Relaxed structures from a DFT study of the aqueous equilibrium C5H8NO4⁻ ⇌ C5H7NO4²⁻ + H⁺; ligand, in any protonation state: L-glutamate

They can include metastable forms and fragments. Learned potentials proposed many of the starting structures.

A dissolved species (5 C, 7 H, 1 N and 4 O atoms, charge -2, singlet), relaxed in B3LYP-D4 in a continuum of water:
17
pbc="F F F"
N 2.031 1.063 0.52
C 0.68 0.494 0.533
C 0.364 -0.092 -0.853
C -1.028 -0.704 -1
C -2.207 0.268 -0.844
O -3.279 -0.19 -0.351
O -2.063 1.456 -1.254
C 0.467 -0.58 1.628
O -0.586 -0.508 2.323
O 1.351 -1.476 1.751
H 2.715 0.317 0.371
H 2.25 1.469 1.431
H -0.025 1.313 0.743
H 0.501 0.71 -1.596
H 1.119 -0.865 -1.081
H -1.17 -1.547 -0.306
H -1.122 -1.128 -2.016

A dissolved species (5 C, 7 H, 1 N and 4 O atoms, charge -2, singlet), relaxed in B3LYP-D4 in a continuum of water:
17
pbc="F F F"
N 1.96 1.223 0.597
C 0.682 0.501 0.591
C 0.294 -0.024 -0.807
C -1.043 -0.762 -0.883
C -2.284 0.071 -0.534
O -2.3 1.291 -0.866
O -3.246 -0.524 0.035
C 0.738 -0.662 1.603
O 1.758 -1.406 1.575
O -0.249 -0.818 2.376
H 1.934 1.962 -0.109
H 2.708 0.585 0.314
H -0.098 1.198 0.934
H 0.281 0.839 -1.494
H 1.097 -0.696 -1.158
H -1.034 -1.666 -0.255
H -1.197 -1.112 -1.92

A dissolved species (5 C, 7 H, 1 N and 4 O atoms, charge -2, singlet), relaxed in B3LYP-D4 in a continuum of water:
17
pbc="F F F"
N 0.577 0.166 1.692
C -0.531 0.184 0.734
C -0.278 -0.811 -0.411
C 1.019 -0.549 -1.188
C 1.066 0.837 -1.846
O 0.142 1.129 -2.66
O 2.021 1.61 -1.545
C -1.885 -0.103 1.423
O -2.907 -0.104 0.678
O -1.907 -0.293 2.67
H 1.396 0.619 1.285
H 0.327 0.706 2.52
H -0.663 1.189 0.281
H -1.131 -0.772 -1.105
H -0.245 -1.832 0.006
H 1.897 -0.676 -0.539
H 1.102 -1.299 -1.994

A dissolved species (5 C, 7 H, 1 N and 4 O atoms, charge -2, singlet), relaxed in B3LYP-D4 in a continuum of water:
17
pbc="F F F"
N 1.891 1.448 0.734
C 0.608 0.736 0.82
C 0.136 0.173 -0.536
C -1.218 -0.527 -0.486
C -1.779 -1.018 -1.829
O -2.857 -1.682 -1.781
O -1.162 -0.742 -2.896
C 0.722 -0.391 1.868
O -0.177 -0.472 2.751
O 1.703 -1.181 1.762
H 1.831 2.165 0.008
H 2.617 0.796 0.43
H -0.149 1.449 1.183
H 0.091 1.018 -1.244
H 0.908 -0.518 -0.917
H -1.979 0.146 -0.051
H -1.185 -1.401 0.185

A dissolved species with 12 outer waters (5 C, 31 H, 1 N and 16 O atoms, charge -2, singlet), relaxed in B3LYP-D4 in a continuum of water:
53
pbc="F F F"
N 2.508 1.094 -1.386
C 1.248 0.441 -0.999
C 0.756 -0.576 -2.047
C -0.457 -1.406 -1.627
C -1.739 -0.633 -1.337
O -2.004 0.397 -2.021
O -2.51 -1.093 -0.439
C 1.416 -0.23 0.371
O 2.381 -1.03 0.528
O 0.561 0.028 1.266
H 2.394 1.526 -2.306
H 3.249 0.396 -1.487
H 0.494 1.228 -0.882
H 0.536 -0.019 -2.973
H 1.584 -1.265 -2.279
H -0.221 -2.032 -0.755
H -0.709 -2.105 -2.443
O 4.045 -2.189 -1.301
H 4.834 -2.387 -0.777
H 3.433 -1.736 -0.669
O 1.051 4.492 -1.484
H 0.237 3.942 -1.418
H 1.671 4.097 -0.833
O -0.812 3.265 3.788
H -0.676 2.554 4.431
H -0.977 2.798 2.932
O -1.858 -3.054 1.321
H -1.282 -2.619 1.992
H -2.063 -2.345 0.659
O -3.724 0.842 1.026
H -3.332 0.067 0.549
H -4.114 1.344 0.281
O 2.034 -3.434 1.862
H 2.196 -2.578 1.402
H 1.407 -3.915 1.275
O 2.803 3.186 0.316
H 3.707 3.531 0.275
H 2.799 2.379 -0.295
O -0.013 -1.91 3.092
H 0.21 -1.145 2.504
H 0.697 -2.551 2.87
O -1.253 2.035 1.381
H -2.145 1.613 1.326
H -0.6 1.294 1.276
O -1.307 3.043 -1.188
H -1.456 2.186 -1.636
H -1.274 2.78 -0.236
O -4.368 1.708 -1.614
H -3.541 1.185 -1.791
H -5.091 1.146 -1.931
O 0.077 -4.657 0.272
H -0.683 -4.119 0.621
H -0.116 -5.569 0.539

A dissolved species with 12 outer waters (5 C, 31 H, 1 N and 16 O atoms, charge -2, singlet), relaxed in B3LYP-D4 in a continuum of water:
53
pbc="F F F"
N 2.669 0.966 -0.177
C 1.421 0.189 -0.182
C 1.159 -0.517 -1.526
C -0.098 -1.386 -1.567
C -1.418 -0.663 -1.33
O -1.536 0.546 -1.664
O -2.371 -1.338 -0.82
C 1.458 -0.826 0.972
O 2.408 -1.661 0.988
O 0.54 -0.797 1.838
H 2.647 1.655 -0.937
H 3.461 0.35 -0.376
H 0.598 0.887 0.024
H 1.108 0.258 -2.306
H 2.029 -1.149 -1.764
H -0.029 -2.223 -0.856
H -0.185 -1.849 -2.566
O -1.617 -2.539 1.616
H -1.896 -2.235 0.724
H -0.797 -2.024 1.776
O 2.568 2.99 -2.607
H 2.882 2.426 -3.329
H 1.583 2.871 -2.605
O -2.506 2.233 0.282
H -2.057 1.854 1.082
H -2.203 1.65 -0.455
O -2.608 -3.974 -1.617
H -2.515 -3.039 -1.32
H -3.554 -4.163 -1.536
O -0.146 2.769 -2.534
H -0.529 1.907 -2.251
H -0.454 3.409 -1.851
O 2.435 -3.523 2.969
H 3.202 -4.076 2.762
H 2.417 -2.839 2.25
O -1.066 4.414 -0.469
H -1.649 3.684 -0.132
H -1.674 5.11 -0.76
O -3.428 -0.803 2.853
H -3.892 -0.503 2.037
H -2.823 -1.506 2.519
O -1.347 1.077 2.469
H -2.083 0.471 2.713
H -0.629 0.466 2.168
O 2.868 2.191 2.268
H 2.838 1.767 1.353
H 3.465 2.946 2.171
O -4.412 0.058 0.367
H -4.009 0.949 0.394
H -3.733 -0.466 -0.129
O 4.504 -2.06 -0.703
H 5.272 -2.053 -0.113
H 3.732 -1.882 -0.11

A dissolved species with 12 outer waters (5 C, 31 H, 1 N and 16 O atoms, charge -2, singlet), relaxed in B3LYP-D4 in a continuum of water:
53
pbc="F F F"
N 1.945 0.686 0.6
C 0.865 -0.255 0.261
C 0.686 -0.441 -1.255
C -0.514 -1.309 -1.657
C -1.863 -0.705 -1.289
O -2.131 0.457 -1.737
O -2.663 -1.366 -0.571
C 1.145 -1.597 0.963
O 2.183 -2.232 0.614
O 0.341 -2.003 1.846
H 1.777 1.578 0.121
H 2.838 0.336 0.246
H -0.064 0.15 0.686
H 0.588 0.559 -1.705
H 1.602 -0.887 -1.671
H -0.436 -2.316 -1.223
H -0.508 -1.425 -2.754
O -4.551 1.677 -1.383
H -3.68 1.228 -1.538
H -4.326 2.613 -1.269
O -2.362 1.668 2.275
H -3.071 1.1 1.888
H -1.73 1.042 2.71
O -1.426 2.645 -0.111
H -1.696 2.329 0.787
H -1.634 1.888 -0.697
O 2.736 -4.603 1.828
H 2.522 -3.739 1.391
H 3.541 -4.908 1.385
O 1.874 1.294 3.25
H 1.825 2.261 3.3
H 1.949 1.084 2.259
O 4.227 -1.56 -1.019
H 4.987 -1.519 -0.42
H 3.452 -1.771 -0.433
O -0.563 -0.006 3.516
H -0.351 -0.751 2.905
H 0.273 0.518 3.518
O -0.769 1.763 -3.712
H -1.477 2.213 -4.195
H -1.234 1.261 -2.997
O -1.873 -3.495 0.972
H -2.181 -2.781 0.365
H -1.063 -3.105 1.359
O -4.325 0.154 0.994
H -3.753 -0.459 0.467
H -4.603 0.799 0.31
O 3.935 0.846 -2.372
H 3.055 1.182 -2.147
H 4.008 -0.001 -1.871
O 1.123 3.423 -0.683
H 1.173 3.339 -1.647
H 0.199 3.143 -0.458
